Relaxed surfaces of Ge3Ba2Sr4N4 (Ccce)

Miller indices refer to the conventional cell with roughly a = 25.4 Å, b = 7.2 Å, c = 7.2 Å. A slab's termination, or an adsorbate's site, needn't be the most stable one. Unless it was free, the lattice is the bulk crystal's, which may come from another functional.

A (100) slab (4 Ba, 6 Ge, 8 N and 8 Sr atoms), relaxed in r2SCAN:
26
Lattice="7.2234 0 0 0 7.221 0 0 0 25.0234" pbc="T T F"
Ba 0 0 7.939
Ge 3.612 0 7.946
Ge 0 3.61 7.946
Ba 3.612 3.61 7.939
N 2.577 1.036 9.072
N 6.189 2.575 9.072
N 1.035 4.646 9.072
N 4.646 6.185 9.072
Sr 4.852 1.238 10.638
Sr 1.24 2.372 10.638
Sr 5.984 4.849 10.638
Sr 2.372 5.983 10.638
Ge 0 0 12.512
Ge 3.612 3.61 12.512
Sr 2.372 1.238 14.385
Sr 5.984 2.372 14.385
Sr 1.24 4.849 14.385
Sr 4.852 5.983 14.385
N 4.646 1.036 15.952
N 1.035 2.575 15.952
N 6.189 4.646 15.952
N 2.577 6.185 15.952
Ba 0 0 17.084
Ge 3.612 0 17.078
Ge 0 3.61 17.078
Ba 3.612 3.61 17.084
